Relaxed structures: I4/mmm TiAl3(101) on P-3m1 Ag2F(01-11)

6 cells of TiAl3(101) on 6 of Ag2F(01-11), with [13-1] along [10-1-1]; the film is strained by +4.5% and −0.3% in the plane and −0.7% along its normal. The learned potential PET-MAD placed the film on the substrate, for up to three pairs of terminations. DFT then relaxed up to 6 Å on each side of the interface, with the rest of the substrate held and the rest of the film rigid, and the same atoms of each slab alone.

The interface (60 Ag, 72 Al, 30 F and 24 Ti atoms), relaxed in r2SCAN+rVV10:
186
Lattice="4.4547 6.2661 0 -13.3641 6.2661 0 0 0 38.4" pbc="T T F"
F -5.935 4.149 7.006
F -2.966 4.149 7.006
F 0.004 4.149 7.006
F -10.39 10.415 7.006
F -7.42 10.415 7.006
F -4.45 10.415 7.006
Ag -4.461 2.232 7.231
Ag -1.491 2.232 7.231
Ag 1.479 2.232 7.231
Ag -10.394 6.084 7.154
Ag -7.424 6.084 7.154
Ag -4.455 6.084 7.154
Ag -1.485 6.084 7.154
Ag 1.485 6.084 7.154
Ag -8.915 8.498 7.231
Ag -5.946 8.498 7.231
Ag -2.976 8.498 7.231
Ag -8.909 12.35 7.154
Ag -8.909 5.103 9.467
Ag -5.939 5.103 9.467
Ag -2.969 5.103 9.467
Ag 0 5.103 9.467
Ag 2.97 5.103 9.467
Ag -7.424 11.369 9.467
Ag -0.006 1.238 9.588
F -4.45 3.204 9.554
F -1.48 3.204 9.554
F 1.49 3.204 9.554
Ag -10.4 7.504 9.588
Ag -7.43 7.504 9.588
Ag -4.461 7.504 9.588
Ag -1.491 7.504 9.588
Ag 1.479 7.504 9.588
F -8.905 9.47 9.554
F -5.935 9.47 9.554
F -2.965 9.47 9.554
Ag -7.425 4.062 11.816
Ag -4.455 4.062 11.816
Ag -1.485 4.062 11.816
Ag 1.485 4.062 11.816
Ag -8.909 10.328 11.816
Ag -5.94 10.328 11.816
F -2.97 2.111 11.878
F 0 2.111 11.878
Ag -11.879 6.427 11.94
Ag -8.909 6.427 11.94
Ag -5.94 6.427 11.94
Ag -2.97 6.427 11.94
Ag 0 6.427 11.94
Ag 2.97 6.427 11.94
F -10.394 8.377 11.878
F -7.425 8.377 11.878
F -4.455 8.377 11.878
F -1.485 8.377 11.878
Ag -7.408 9.234 13.981
Ag -6.09 3.039 14.077
Ag 0.044 3.128 14.141
Ag -2.936 3.155 14.123
Ag -10.329 9.299 14.095
Ag 1.411 5.545 14.187
Ag -1.461 5.574 14.222
F -8.879 7.341 14.188
Ag -8.829 11.749 14.158
Ag -10.384 5.444 14.32
Ag -4.566 9.317 14.334
F -1.472 1.192 14.369
Ag -4.502 5.379 14.412
Ag -7.47 5.341 14.531
F -5.96 7.287 14.574
F -11.85 7.384 14.726
F -0.01 7.529 14.7
F -3.038 7.353 14.873
Ag 2.973 4.667 16.207
Ag -7.519 10.462 16.26
Ag -4.646 3.045 16.385
Ag -1.504 1.988 16.507
Ag 0.042 4.528 16.541
Ag -2.595 4.658 16.567
Ag 1.595 2.362 16.669
Ag -2.998 8.85 16.693
F -8.991 6.244 16.786
Ag -6.575 7.828 16.766
Ag -6.343 4.958 17.464
Ag -5.203 10.2 17.62
F 4.25 6.17 17.827
F -3.992 6.171 17.924
F -11.24 6.653 17.898
F -0.657 6.983 17.896
Ag -9.189 9.132 17.885
F 1.765 5.933 18.165
Al -8.347 6.462 18.402
Al -4.615 7.709 18.617
Al -1.65 3.31 18.65
Al 1.833 4.118 18.712
Al -1.022 8.569 18.718
Al -7.722 11.565 18.66
Ti -4.066 4.663 19.4
Ti -6.992 8.883 19.423
Ti -7.678 3.609 19.545
Ti -0.263 5.778 19.476
Ti 3.252 6.787 19.479
Ti -10.797 7.747 19.556
Al -9.985 5.086 20.325
Al -6.364 6.153 20.288
Al -3.368 2.067 20.414
Al 0.282 2.967 20.443
Al -9.376 10.269 20.426
Al -2.625 7.259 20.485
Al -2.017 4.529 21.185
Al -12.443 6.47 21.193
Al -8.653 7.566 21.17
Al -4.973 8.639 21.231
Al -5.688 3.448 21.274
Al 1.702 5.459 21.28
Al -1.373 1.693 22.123
Al -8.011 4.849 22.079
Al -4.347 5.909 22.052
Al -0.58 6.962 22.101
Al -11.018 8.995 22.118
Al -7.279 10.059 22.059
Ti -10.345 6.299 22.92
Ti -6.637 7.342 22.945
Ti -3.645 3.186 22.955
Ti 0.027 4.2 22.962
Ti -2.924 8.4 22.971
Ti -9.602 11.5 22.969
Al 0.701 1.45 23.831
Al -5.97 4.607 23.832
Al -2.272 5.655 23.812
Al 1.445 6.677 23.847
Al -8.935 8.764 23.81
Al -5.236 9.823 23.819
Al -1.613 2.901 24.683
Al 2.099 3.945 24.683
Al -8.295 6.034 24.683
Al -4.583 7.078 24.683
Al -0.871 8.122 24.683
Al -7.553 11.255 24.683
Al -3.942 4.338 25.542
Al -0.23 5.382 25.542
Al 3.483 6.426 25.542
Al -10.624 7.471 25.542
Al -6.912 8.515 25.542
Al -3.199 9.559 25.542
Ti -3.284 1.599 26.413
Ti 0.428 2.643 26.413
Ti -9.967 4.732 26.413
Ti -6.254 5.776 26.413
Ti -2.542 6.821 26.413
Ti -9.224 9.954 26.413
Al -5.597 3.053 27.267
Al -1.885 4.097 27.267
Al 1.827 5.142 27.267
Al -12.279 6.186 27.267
Al -8.567 7.23 27.267
Al -4.855 8.275 27.267
Al -1.236 1.332 28.12
Al -7.918 4.465 28.12
Al -4.205 5.51 28.12
Al -0.493 6.554 28.12
Al -10.887 8.643 28.12
Al -7.175 9.687 28.12
Al -3.56 2.775 28.941
Al 0.152 3.819 28.941
Al -10.242 5.908 28.941
Al -6.53 6.952 28.941
Al -2.817 7.997 28.941
Al -9.499 11.13 28.941
Ti -5.883 4.235 29.884
Ti -2.171 5.279 29.884
Ti 1.542 6.324 29.884
Ti -12.565 7.368 29.884
Ti -8.853 8.412 29.884
Ti -5.14 9.457 29.884
Al -1.471 2.465 30.7
Al 2.241 3.509 30.7
Al -8.153 5.598 30.7
Al -4.441 6.642 30.7
Al -0.728 7.687 30.7
Al -7.41 10.82 30.7
Al -3.748 3.585 31.433
Al -0.035 4.629 31.433
Al 3.677 5.674 31.433
Al -10.43 6.718 31.433
Al -6.717 7.763 31.433
Al -3.005 8.807 31.433

The strained slab of I4/mmm TiAl3(101) alone (72 Al and 24 Ti atoms), relaxed in r2SCAN+rVV10:
96
Lattice="4.4547 6.2661 0 -13.3641 6.2661 0 0 0 25.92" pbc="T T F"
Al -1.739 3.418 6.588
Al 1.973 4.462 6.587
Al -8.421 6.551 6.587
Al -4.709 7.595 6.588
Al -0.997 8.64 6.587
Al -7.679 11.773 6.587
Ti -1.086 0.544 7.331
Ti -7.768 3.678 7.331
Ti -4.056 4.722 7.331
Ti -0.344 5.766 7.331
Ti -10.738 7.855 7.331
Ti -7.026 8.899 7.331
Al -3.384 1.993 8.163
Al 0.327 3.037 8.163
Al -10.067 5.126 8.163
Al -6.354 6.17 8.164
Al -2.642 7.215 8.163
Al -9.324 10.348 8.164
Al -5.721 3.487 9.086
Al -2.008 4.532 9.087
Al 1.704 5.576 9.086
Al -12.403 6.62 9.086
Al -8.69 7.665 9.086
Al -4.978 8.709 9.087
Al -1.362 1.753 9.925
Al -8.044 4.886 9.925
Al -4.332 5.93 9.925
Al -0.619 6.974 9.926
Al -11.014 9.063 9.925
Al -7.302 10.107 9.925
Ti -3.666 3.199 10.804
Ti 0.046 4.244 10.804
Ti 3.758 5.288 10.804
Ti -10.348 6.332 10.804
Ti -6.636 7.377 10.804
Ti -2.924 8.421 10.804
Al 0.701 1.509 11.677
Al -5.981 4.642 11.677
Al -2.269 5.686 11.677
Al 1.443 6.731 11.677
Al -8.951 8.819 11.677
Al -5.239 9.864 11.677
Al -1.619 2.947 12.533
Al 2.093 3.991 12.533
Al -8.301 6.08 12.533
Al -4.589 7.124 12.533
Al -0.877 8.169 12.533
Al -7.559 11.302 12.533
Al -3.948 4.384 13.392
Al -0.236 5.428 13.392
Al 3.476 6.473 13.392
Al -10.63 7.517 13.392
Al -6.918 8.561 13.392
Al -3.206 9.606 13.392
Ti -3.291 1.645 14.263
Ti 0.422 2.689 14.263
Ti -9.973 4.778 14.263
Ti -6.26 5.823 14.263
Ti -2.548 6.867 14.263
Ti -9.23 10 14.263
Al -5.603 3.099 15.118
Al -1.891 4.144 15.118
Al 1.821 5.188 15.118
Al -12.285 6.232 15.118
Al -8.573 7.277 15.118
Al -4.861 8.321 15.118
Al -1.242 1.379 15.97
Al -7.924 4.512 15.97
Al -4.211 5.556 15.97
Al -0.499 6.601 15.97
Al -10.894 8.689 15.97
Al -7.181 9.734 15.97
Al -3.566 2.821 16.791
Al 0.146 3.866 16.791
Al -10.248 5.955 16.791
Al -6.536 6.999 16.791
Al -2.823 8.043 16.791
Al -9.506 11.176 16.791
Ti 0.793 1.148 17.735
Ti -5.889 4.282 17.735
Ti -2.177 5.326 17.735
Ti 1.536 6.37 17.735
Ti -8.859 8.459 17.735
Ti -5.146 9.503 17.735
Al -1.477 2.511 18.551
Al 2.235 3.556 18.551
Al -8.159 5.645 18.551
Al -4.447 6.689 18.551
Al -0.735 7.733 18.551
Al -7.417 10.866 18.551
Al -3.754 3.631 19.284
Al -0.041 4.676 19.284
Al 3.671 5.72 19.284
Al -10.436 6.765 19.284
Al -6.723 7.809 19.284
Al -3.011 8.853 19.284

The interface (60 Ag, 72 Al, 30 F and 24 Ti atoms), relaxed in r2SCAN+rVV10:
186
Lattice="4.4547 6.2661 0 -13.3641 6.2661 0 0 0 38.4" pbc="T T F"
F -5.935 4.149 7.104
F -2.966 4.149 7.104
F 0.004 4.149 7.104
F -10.39 10.415 7.104
F -7.42 10.415 7.104
F -4.45 10.415 7.104
Ag -4.461 2.232 7.329
Ag -1.491 2.232 7.329
Ag 1.479 2.232 7.329
Ag -10.394 6.084 7.252
Ag -7.424 6.084 7.252
Ag -4.455 6.084 7.252
Ag -1.485 6.084 7.252
Ag 1.485 6.084 7.252
Ag -8.915 8.498 7.329
Ag -5.946 8.498 7.329
Ag -2.976 8.498 7.329
Ag -8.909 12.35 7.252
Ag -8.909 5.103 9.565
Ag -5.939 5.103 9.565
Ag -2.969 5.103 9.565
Ag 0 5.103 9.565
Ag 2.97 5.103 9.565
Ag -7.424 11.369 9.565
Ag -0.006 1.238 9.686
F -4.45 3.204 9.653
F -1.48 3.204 9.653
F 1.49 3.204 9.653
Ag -10.4 7.504 9.686
Ag -7.43 7.504 9.686
Ag -4.461 7.504 9.686
Ag -1.491 7.504 9.686
Ag 1.479 7.504 9.686
F -8.905 9.47 9.653
F -5.935 9.47 9.653
F -2.965 9.47 9.653
Ag -7.425 4.062 11.914
Ag -4.455 4.062 11.914
Ag -1.485 4.062 11.914
Ag 1.485 4.062 11.914
Ag -8.909 10.328 11.914
Ag -5.94 10.328 11.914
F -2.97 2.111 11.976
F 0 2.111 11.976
Ag -11.879 6.427 12.038
Ag -8.909 6.427 12.038
Ag -5.94 6.427 12.038
Ag -2.97 6.427 12.038
Ag 0 6.427 12.038
Ag 2.97 6.427 12.038
F -10.394 8.377 11.976
F -7.425 8.377 11.976
F -4.455 8.377 11.976
F -1.485 8.377 11.976
F -5.939 7.461 14.088
Ag -5.92 3.015 14.197
Ag -2.909 3.009 14.202
Ag -0.011 3.148 14.197
Ag -7.517 9.307 14.237
Ag -4.526 9.332 14.186
F -1.428 1.164 14.276
Ag -1.398 5.466 14.324
Ag -9.023 11.676 14.339
Ag -10.465 5.376 14.422
Ag -4.569 5.386 14.351
Ag 1.458 5.506 14.422
F -11.903 7.322 14.385
F -2.955 7.253 14.383
F -8.93 7.254 14.478
Ag -7.486 5.296 14.637
Ag -10.498 9.346 14.57
F -0.016 7.466 14.909
Ag 0.621 1.768 16.444
Ag -2.991 4.545 16.382
Ag -6.103 7.247 16.369
Ag -3.023 8.365 16.356
Ag -7.842 10.619 16.615
F 2.763 6.434 16.659
Ag -8.849 8.206 16.668
Ag -5.791 4.348 16.757
Ag -5.227 9.863 16.845
F -0.061 5.505 16.864
F -10.839 6.384 16.881
Ag -0.064 8.103 17.15
Ag 2.335 3.546 17.471
Ag -8.055 5.779 17.665
F -2.362 6.542 17.704
Ag -1.586 2.657 17.755
F -8.595 12.285 18.205
Al 3.005 5.945 18.283
Al -10.608 7.182 18.442
Al -0.021 4.972 18.487
Al -6.962 8.653 18.506
Al -3.157 9.585 18.604
Al -3.847 3.856 18.652
F -4.813 6.614 18.662
Al 0.591 2.407 19.341
Al -6.093 5.469 19.434
Al -2.387 6.401 19.446
Al 1.148 7.53 19.498
Al -9.287 9.574 19.451
Al -5.469 10.741 19.464
Ti -12.263 5.787 20.223
Ti -8.483 6.878 20.207
Ti -4.772 7.964 20.249
Ti -5.569 2.688 20.282
Ti -1.758 3.742 20.311
Ti 1.911 4.782 20.321
Al -1.128 1.004 21.081
Al -10.827 8.26 21.127
Al -7.106 9.365 21.121
Al -7.853 4.142 21.186
Al -4.087 5.112 21.211
Al -0.397 6.196 21.157
Al -3.476 2.449 22.008
Al 0.26 3.494 22.005
Al -10.17 5.62 21.996
Al -6.427 6.647 21.966
Al -2.753 7.676 21.994
Al -9.417 10.827 21.999
Al -8.765 8.061 22.841
Al -5.798 3.881 22.874
Al -2.072 4.921 22.877
Al 1.641 5.993 22.857
Al -12.488 7.003 22.852
Al -5.071 9.106 22.86
Ti -1.416 2.189 23.715
Ti 2.293 3.235 23.723
Ti -8.1 5.331 23.714
Ti -4.393 6.366 23.736
Ti -0.693 7.411 23.723
Ti -7.373 10.542 23.712
Al -3.733 3.631 24.598
Al -0.021 4.676 24.598
Al 3.691 5.72 24.598
Al -10.415 6.764 24.598
Al -6.703 7.809 24.598
Al -2.991 8.853 24.598
Al 0.621 1.932 25.456
Al -6.061 5.065 25.456
Al -2.349 6.11 25.456
Al 1.363 7.154 25.456
Al -9.031 9.243 25.456
Al -5.319 10.287 25.456
Al -1.708 3.369 26.315
Al 2.004 4.414 26.315
Al -8.39 6.502 26.315
Al -4.678 7.547 26.315
Al -0.965 8.591 26.315
Al -7.647 11.724 26.315
Ti -1.049 0.645 27.173
Ti -7.732 3.779 27.173
Ti -4.019 4.823 27.173
Ti -0.307 5.867 27.173
Ti -10.701 7.956 27.173
Ti -6.989 9 27.173
Al -3.356 2.091 28.047
Al 0.356 3.136 28.047
Al -10.038 5.224 28.047
Al -6.326 6.269 28.047
Al -2.614 7.313 28.047
Al -9.296 10.446 28.047
Al -5.681 3.516 28.859
Al -1.969 4.56 28.859
Al 1.743 5.605 28.859
Al -12.364 6.649 28.859
Al -8.651 7.694 28.859
Al -4.939 8.738 28.859
Al -1.344 1.889 29.805
Al -8.026 5.022 29.805
Al -4.314 6.067 29.805
Al -0.601 7.111 29.805
Al -10.996 9.2 29.805
Al -7.283 10.244 29.805
Ti -3.641 3.316 30.6
Ti 0.071 4.361 30.6
Ti 3.784 5.405 30.6
Ti -10.323 6.449 30.6
Ti -6.611 7.494 30.6
Ti -2.898 8.538 30.6
Al 0.741 1.5 31.364
Al -5.941 4.634 31.364
Al -2.229 5.678 31.364
Al 1.483 6.722 31.364
Al -8.911 8.811 31.364
Al -5.199 9.855 31.364

The strained slab of I4/mmm TiAl3(101) alone (72 Al and 24 Ti atoms), relaxed in r2SCAN+rVV10:
96
Lattice="4.4547 6.2661 0 -13.3641 6.2661 0 0 0 25.92" pbc="T T F"
Al -3.939 4.451 6.606
Al -0.226 5.495 6.606
Al 3.486 6.539 6.606
Al -10.621 7.585 6.606
Al -6.909 8.628 6.606
Al -3.196 9.672 6.607
Al 0.472 2.442 7.319
Al -6.21 5.574 7.319
Al -2.498 6.619 7.319
Al 1.215 7.663 7.319
Al -9.179 9.752 7.319
Al -5.467 10.796 7.319
Ti -5.515 2.761 8.151
Ti -1.803 3.805 8.151
Ti 1.909 4.849 8.151
Ti -12.197 5.894 8.151
Ti -8.485 6.938 8.151
Ti -4.773 7.982 8.151
Al -1.154 1.082 9.109
Al -7.836 4.215 9.109
Al -4.124 5.26 9.109
Al -0.412 6.304 9.109
Al -10.806 8.393 9.109
Al -7.094 9.437 9.109
Al -3.478 2.533 9.916
Al 0.235 3.577 9.916
Al -10.16 5.666 9.916
Al -6.448 6.71 9.916
Al -2.735 7.755 9.916
Al -9.417 10.888 9.916
Al -5.794 3.938 10.779
Al -2.081 4.982 10.779
Al 1.631 6.027 10.779
Al -12.476 7.071 10.78
Al -8.764 8.116 10.779
Al -5.051 9.16 10.78
Ti -1.424 2.25 11.65
Ti 2.288 3.295 11.65
Ti -8.106 5.383 11.65
Ti -4.394 6.428 11.65
Ti -0.681 7.472 11.65
Ti -7.364 10.605 11.65
Al -3.731 3.691 12.519
Al -0.019 4.736 12.519
Al 3.694 5.78 12.519
Al -10.413 6.824 12.519
Al -6.701 7.869 12.519
Al -2.988 8.913 12.519
Al 0.623 1.992 13.377
Al -6.059 5.125 13.377
Al -2.347 6.17 13.377
Al 1.365 7.214 13.377
Al -9.029 9.303 13.377
Al -5.317 10.347 13.377
Al -1.706 3.429 14.236
Al 2.007 4.474 14.236
Al -8.388 6.562 14.236
Al -4.676 7.607 14.236
Al -0.963 8.651 14.236
Al -7.645 11.784 14.236
Ti -1.047 0.706 15.094
Ti -7.729 3.838 15.094
Ti -4.017 4.883 15.094
Ti -0.305 5.927 15.094
Ti -10.699 8.016 15.094
Ti -6.987 9.06 15.094
Al -3.354 2.151 15.968
Al 0.358 3.196 15.968
Al -10.036 5.284 15.968
Al -6.324 6.329 15.968
Al -2.612 7.373 15.968
Al -9.294 10.506 15.968
Al -5.679 3.576 16.78
Al -1.967 4.62 16.78
Al 1.745 5.665 16.78
Al -12.361 6.709 16.78
Al -8.649 7.753 16.78
Al -4.937 8.798 16.78
Al -1.342 1.949 17.726
Al -8.024 5.082 17.726
Al -4.311 6.127 17.726
Al -0.599 7.171 17.726
Al -10.994 9.26 17.726
Al -7.281 10.304 17.726
Ti -3.639 3.376 18.521
Ti 0.073 4.421 18.521
Ti 3.786 5.465 18.521
Ti -10.321 6.509 18.521
Ti -6.609 7.554 18.521
Ti -2.896 8.598 18.521
Al 0.743 1.56 19.285
Al -5.939 4.694 19.285
Al -2.227 5.738 19.285
Al 1.485 6.782 19.285
Al -8.909 8.871 19.285
Al -5.197 9.915 19.285
